Relaxed surfaces of GeO2 (P21/c)

Miller indices refer to the conventional cell with roughly a = 28.7 Å, b = 4.3 Å, c = 5.3 Å, beta = 91.7°. A slab's termination, or an adsorbate's site, needn't be the most stable one. Unless it was free, the lattice is the bulk crystal's, which may come from another functional.

A (100) slab (24 Ge and 48 O atoms), relaxed in r2SCAN with the first 48 atoms held:
72
Lattice="4.329 0 0 0 5.3151 0 0 0 41.8798" pbc="T T F"
O 3.167 0.161 11.716
O 3.327 2.819 11.716
Ge 0 1.375 12.53
Ge 2.165 4.033 12.53
O 1.162 0.161 13.343
O 1.002 2.819 13.343
O 3.326 1.615 14.1
O 3.167 4.273 14.1
Ge 2.163 0.401 14.913
Ge 0.001 3.059 14.913
O 1.001 1.615 15.727
O 1.163 4.272 15.727
O 3.167 0.161 16.484
O 3.327 2.819 16.484
Ge 4.326 1.376 17.298
Ge 2.167 4.034 17.298
O 1.161 0.161 18.105
O 1.003 2.818 18.105
O 3.319 1.62 18.872
O 3.174 4.278 18.872
Ge 2.154 0.402 19.678
Ge 0.01 3.059 19.678
O 0.986 1.605 20.477
O 1.179 4.263 20.477
O 3.081 0.229 21.299
O 3.412 2.886 21.299
Ge 0.012 1.446 22.08
Ge 2.153 4.103 22.08
O 1.267 2.648 22.858
O 0.897 5.305 22.858
O 3.443 1.367 23.73
O 3.05 4.024 23.73
Ge 2.166 2.555 24.5
Ge 4.327 5.213 24.5
O 1.282 1.082 25.262
O 0.882 3.739 25.262
O 3.047 2.471 26.152
O 3.447 5.129 26.152
Ge 2.163 0.998 26.914
Ge 0.002 3.655 26.914
O 0.886 2.186 27.684
O 1.279 4.844 27.684
O 3.062 0.905 28.556
O 3.432 3.563 28.556
Ge 4.317 2.107 29.334
Ge 2.176 4.765 29.334
O 0.917 0.667 30.115
O 1.248 3.324 30.115
O 3.586 0.411 6.779
O 2.907 3.069 6.779
Ge 3.838 1.858 7.702
Ge 2.655 4.516 7.702
O 1.368 0.153 8.443
O 0.797 2.811 8.443
O 3.159 1.724 9.381
O 3.334 4.382 9.381
Ge 2.131 0.377 10.135
Ge 0.033 3.035 10.135
O 0.958 1.572 10.93
O 1.206 4.229 10.93
O 3.402 2.002 30.967
O 3.092 4.66 30.967
Ge 4.286 0.512 31.744
Ge 2.207 3.17 31.744
O 1.194 1.798 32.487
O 0.97 4.456 32.487
O 3.54 0.74 33.438
O 2.953 3.397 33.438
Ge 0.509 1.675 34.169
Ge 1.656 4.333 34.169
O 1.427 0.464 35.097
O 0.737 3.121 35.097

A (100) slab (24 Ge and 48 O atoms), relaxed in r2SCAN:
72
Lattice="4.329 0 0 0 5.3151 0 0 0 41.8809" pbc="T T F"
O 3.587 0.412 6.779
O 2.906 3.07 6.779
Ge 3.831 1.859 7.705
Ge 2.662 4.516 7.705
O 1.369 0.146 8.441
O 0.795 2.804 8.441
O 3.153 1.725 9.385
O 3.34 4.383 9.385
Ge 2.121 0.374 10.134
Ge 0.043 3.031 10.134
O 0.95 1.564 10.93
O 1.215 4.221 10.93
O 3.147 0.17 11.725
O 3.346 2.828 11.725
Ge 4.307 1.372 12.535
Ge 2.187 4.03 12.535
O 1.154 0.154 13.333
O 1.011 2.811 13.333
O 3.317 1.621 14.111
O 3.177 4.278 14.111
Ge 2.149 0.4 14.91
Ge 0.016 3.058 14.91
O 0.985 1.604 15.71
O 1.179 4.262 15.71
O 3.079 0.229 16.532
O 3.414 2.887 16.532
Ge 0.01 1.446 17.314
Ge 2.155 4.104 17.314
O 1.268 2.648 18.091
O 0.897 5.305 18.091
O 3.443 1.367 18.964
O 3.051 4.024 18.964
Ge 2.166 2.555 19.733
Ge 4.328 5.213 19.733
O 1.282 1.082 20.496
O 0.882 3.74 20.496
O 3.047 2.471 21.385
O 3.447 5.129 21.385
Ge 2.163 0.998 22.148
Ge 0.001 3.655 22.148
O 0.886 2.186 22.917
O 1.278 4.844 22.917
O 3.061 0.905 23.79
O 3.432 3.563 23.79
Ge 4.319 2.107 24.567
Ge 2.174 4.765 24.567
O 0.915 0.666 25.349
O 1.25 3.324 25.349
O 3.344 1.949 26.171
O 3.15 4.606 26.171
Ge 4.313 0.495 26.971
Ge 2.18 3.153 26.971
O 1.012 1.932 27.77
O 1.152 4.59 27.77
O 3.318 0.742 28.547
O 3.175 3.399 28.547
Ge 0.022 2.181 29.346
Ge 2.142 4.838 29.346
O 0.983 0.725 30.156
O 1.182 3.383 30.156
O 3.379 1.989 30.951
O 3.114 4.647 30.951
Ge 4.286 0.522 31.747
Ge 2.208 3.179 31.747
O 1.175 1.828 32.496
O 0.989 4.485 32.496
O 3.534 0.749 33.44
O 2.96 3.407 33.44
Ge 0.498 1.695 34.176
Ge 1.667 4.352 34.176
O 1.423 0.483 35.102
O 0.742 3.141 35.102

A (001) slab (48 Ge and 96 O atoms), relaxed in r2SCAN:
144
Lattice="4.329 0 0 0 28.7507 0 0 0 23.8619" pbc="T T F"
O 2.942 23.712 6.913
O 3.12 19.071 7.034
O 0.787 21.761 6.984
O 0.387 26.576 6.976
O 1.797 2.958 7.144
O 3.296 14.364 7.117
O 0.96 17.062 7.071
O 3.118 28.695 7.13
O 3.747 4.984 7.234
O 1.343 7.673 7.231
O 3.484 9.648 7.202
O 1.14 12.344 7.154
Ge 3.907 25.07 7.458
Ge 4.12 20.424 7.604
Ge 2.266 1.335 7.711
Ge 4.292 15.723 7.688
Ge 0.147 11.006 7.774
Ge 0.361 6.344 7.852
Ge 1.86 22.783 8.142
Ge 2.037 18.092 8.225
Ge 2.219 13.372 8.304
Ge 2.718 3.993 8.383
Ge 2.425 8.655 8.395
O 0.904 24.347 8.437
Ge 4.112 27.695 8.37
O 0.922 0.551 8.583
O 0.993 19.581 8.619
O 2.934 21.333 8.585
O 2.996 26.08 8.585
O 3.268 11.897 8.749
O 1.161 14.858 8.695
O 3.097 16.626 8.666
O 3.348 2.266 8.803
O 1.506 5.38 8.826
O 3.437 7.158 8.831
O 1.335 10.128 8.784
O 0.911 22.036 9.719
O 2.889 23.686 9.666
O 1.067 17.294 9.809
O 3.028 18.968 9.783
O 1.015 26.933 9.759
O 3.35 9.492 9.945
O 1.23 12.56 9.889
O 3.189 14.236 9.859
Ge 1.89 25.275 9.852
O 3.333 28.559 9.884
O 1.087 2.972 10.044
O 1.382 7.801 9.974
Ge 0.093 1.414 10.078
O 3.394 4.693 10.053
Ge 2.128 15.77 10.131
Ge 1.978 20.504 10.056
Ge 2.281 11.032 10.214
Ge 2.389 6.249 10.309
Ge 4.062 22.924 10.904
Ge 4.212 18.163 10.986
Ge 0.196 8.652 11.147
Ge 0.044 13.418 11.061
O 0.692 24.521 11.088
O 3.116 21.351 11.227
O 2.901 26.116 11.162
Ge 2.057 27.756 11.151
O 1.259 0.647 11.29
O 0.992 14.987 11.34
O 3.26 16.602 11.313
O 0.838 19.734 11.261
Ge 0.24 3.844 11.358
O 1.145 10.236 11.418
O 3.419 11.858 11.392
O 3.517 2.24 11.467
O 1.236 5.467 11.513
O 3.548 7.091 11.48
O 3.093 23.772 12.349
O 3.184 19.003 12.444
O 0.781 22.148 12.382
O 0.812 27 12.395
O 1.069 12.637 12.549
O 3.337 14.252 12.522
O 0.91 17.381 12.47
Ge 4.089 25.395 12.504
O 1.213 7.889 12.634
O 3.491 9.505 12.601
O 3.07 28.593 12.572
Ge 2.272 1.483 12.711
O 1.428 3.124 12.7
Ge 4.133 20.587 12.715
O 3.637 4.718 12.774
Ge 4.285 15.822 12.801
Ge 0.117 11.077 12.876
Ge 0.267 6.315 12.958
Ge 2.048 18.207 13.648
Ge 1.94 22.99 13.553
Ge 2.201 13.469 13.731
Ge 2.351 8.735 13.806
O 0.935 24.546 13.809
O 3.242 26.268 13.818
Ge 4.236 27.825 13.784
O 0.979 19.748 13.917
O 2.947 21.439 13.888
O 0.996 0.68 13.978
Ge 2.439 3.965 14.01
O 1.14 15.003 14.003
O 3.099 16.68 13.973
O 3.314 2.306 14.103
O 3.418 7.203 14.143
O 1.301 10.271 14.079
O 3.262 11.945 14.053
O 1.44 5.553 14.196
O 0.892 22.081 15.031
O 2.823 23.86 15.036
O 1.061 17.342 15.113
O 2.994 19.112 15.078
O 0.981 26.973 15.059
O 3.336 9.658 15.243
O 1.232 12.614 15.196
O 3.168 14.381 15.167
O 1.333 3.159 15.277
O 1.395 7.907 15.277
O 3.407 28.689 15.279
O 3.425 4.893 15.425
Ge 0.217 1.544 15.492
Ge 1.904 20.584 15.467
Ge 1.611 25.246 15.479
Ge 2.292 11.147 15.637
Ge 2.11 15.867 15.558
Ge 2.469 6.456 15.72
Ge 3.968 22.895 16.01
Ge 4.182 18.233 16.088
Ge 0.037 13.516 16.174
Ge 2.063 27.904 16.151
Ge 0.209 8.815 16.258
Ge 0.422 4.169 16.404
O 2.986 21.567 16.631
O 0.582 24.256 16.628
O 1.211 0.544 16.732
O 1.033 14.876 16.745
O 3.189 16.895 16.708
O 0.845 19.591 16.66
O 2.532 26.282 16.717
O 1.209 10.169 16.828
O 3.369 12.177 16.791
O 3.942 2.664 16.886
O 1.387 5.527 16.949
O 3.542 7.478 16.878

A (101) slab (48 Ge and 96 O atoms), relaxed in r2SCAN with the first 66 atoms held:
144
Lattice="4.329 0 0 0 29.3976 0 0 0 27.0764" pbc="T T F"
O 1.248 25.975 11.173
Ge 2.154 7.284 11.312
O 3.326 12.992 11.323
O 1.003 18.646 11.334
Ge 2.175 24.354 11.345
O 3.081 5.663 11.484
O 0.897 4.089 11.58
O 1.001 11.402 11.665
Ge 4.327 2.465 11.835
Ge 4.326 9.816 11.762
Ge 0 17.161 11.9
O 3.168 22.868 11.912
O 3.327 15.576 11.996
O 3.447 0.832 12.101
O 1.279 28.671 12.146
O 3.319 8.329 12.333
O 1.002 13.986 12.339
Ge 2.166 19.696 12.35
O 1.162 21.282 12.253
Ge 2.176 27.042 12.416
O 3.15 25.442 12.598
O 0.986 6.757 12.657
Ge 0.012 5.156 12.839
Ge 0.001 12.502 12.905
O 3.167 18.212 12.916
O 1.155 23.869 12.922
O 3.327 10.916 13.002
O 3.443 3.527 13.109
O 1.282 1.969 13.154
O 1.003 9.331 13.342
O 1.162 16.622 13.258
Ge 2.163 0.336 13.42
Ge 2.165 15.037 13.355
Ge 2.162 22.382 13.492
O 3.166 20.796 13.59
O 3.062 28.109 13.675
O 0.917 26.535 13.771
Ge 0.01 7.845 13.91
O 3.167 13.553 13.92
O 1.162 19.206 13.932
Ge 4.319 24.914 13.943
O 3.412 6.223 14.082
O 1.267 4.649 14.178
O 1.163 11.963 14.263
Ge 2.166 3.025 14.433
Ge 2.167 10.377 14.36
Ge 2.164 17.722 14.498
O 3.326 23.428 14.51
O 3.167 16.136 14.594
O 3.047 1.392 14.699
O 0.886 29.232 14.744
O 3.174 8.889 14.931
O 1.162 14.546 14.937
Ge 4.328 20.256 14.948
O 1.002 21.842 14.851
Ge 4.317 27.602 15.014
O 3.343 26.002 15.196
O 1.179 7.317 15.254
Ge 2.153 5.716 15.437
Ge 2.163 13.062 15.503
O 3.327 18.772 15.514
O 1.01 24.429 15.52
O 3.167 11.476 15.599
O 3.05 4.087 15.707
O 0.882 2.529 15.751
O 1.002 17.182 15.856
O 1.709 27.442 6.906
O 3.362 24.49 7.258
Ge 2.417 25.928 7.595
O 1.222 22.506 7.684
O 1.545 0.876 7.847
O 3.247 19.843 8.25
Ge 2.114 28.637 8.295
Ge 2.225 21.274 8.533
Ge 0.135 23.719 8.62
O 1.051 25.364 8.616
O 3.344 27.105 8.555
O 1.15 17.848 8.694
O 1.52 3.569 8.84
Ge 2.092 1.919 9.265
O 3.215 15.195 9.262
O 3.387 22.378 9.32
O 3.206 0.3 9.447
Ge 2.174 16.621 9.523
Ge 0.038 19.085 9.609
O 1.008 28.088 9.626
O 1.141 13.222 9.673
O 1.02 20.659 9.689
O 1.577 6.289 9.833
Ge 0.032 26.458 9.921
O 3.377 24.89 9.975
Ge 2.051 4.619 10.234
O 3.221 10.554 10.263
O 3.334 17.723 10.326
O 1.048 23.287 10.309
O 3.158 2.975 10.458
Ge 2.16 11.942 10.453
O 0.941 1.393 10.585
Ge 0.005 14.4 10.617
O 0.992 15.995 10.697
O 1.115 8.732 10.792
Ge 0.014 29.18 10.847
Ge 0 21.813 10.939
O 3.32 20.254 10.965
O 3.451 27.554 11.101
O 1.122 9.894 15.938
Ge 0.005 15.615 15.904
Ge 4.188 0.892 16.039
O 3.347 21.413 16.146
Ge 0.021 23.01 16.225
Ge 2.21 25.435 16.433
O 3.587 28.65 16.364
Ge 2.067 8.37 16.475
O 3.298 14.14 16.531
O 1.003 19.693 16.52
O 1.219 26.829 16.622
O 3.109 6.815 16.653
O 1 5.201 16.804
Ge 4.316 10.964 16.891
O 0.986 12.502 16.897
Ge 4.233 3.607 17.023
O 3.313 16.766 17.152
Ge 4.29 18.345 17.235
O 3.22 24.138 17.18
Ge 2.166 20.797 17.323
O 3.679 1.945 17.457
O 3.171 9.51 17.461
O 0.953 15.046 17.521
O 1.125 22.211 17.588
O 1.029 7.837 17.88
Ge 4.279 6.338 17.984
O 3.234 12.119 18.175
Ge 4.19 13.726 18.238
O 3.184 19.566 18.156
Ge 2.107 16.159 18.311
O 3.707 4.689 18.437
O 0.778 10.364 18.56
O 1.082 17.583 18.59
Ge 3.813 9.085 19.085
O 3.114 14.94 19.169
Ge 1.949 11.541 19.268
O 3.567 7.4 19.44
O 0.966 12.966 19.596
O 2.86 10.245 20.138
